Relaxed surfaces of TiTa2OsHf2Au2 (Pmma)

Miller indices refer to the conventional cell with roughly a = 4.7 Å, b = 4.7 Å, c = 12.8 Å. A slab's termination, or an adsorbate's site, needn't be the most stable one. Unless it was free, the lattice is the bulk crystal's, which may come from another functional.

A (001) slab (4 Au, 4 Hf, 2 Os, 4 Ta and 2 Ti atoms), relaxed in PBEsol:
16
Lattice="4.706 0 0 0 4.7219 0 0 0 25.8885" pbc="T T F"
Au 2.353 3.541 7.43
Au 0 1.18 7.466
Hf 2.353 1.18 9.039
Hf 0 3.541 9.048
Ta 0 1.18 10.689
Os 2.353 3.541 10.654
Ta 2.353 1.18 12.11
Ti 0 3.541 12.141
Ti 0 1.18 13.748
Ta 2.353 3.541 13.779
Os 2.353 1.18 15.235
Ta 0 3.541 15.2
Hf 0 1.18 16.84
Hf 2.353 3.541 16.849
Au 0 3.541 18.422
Au 2.353 1.18 18.459
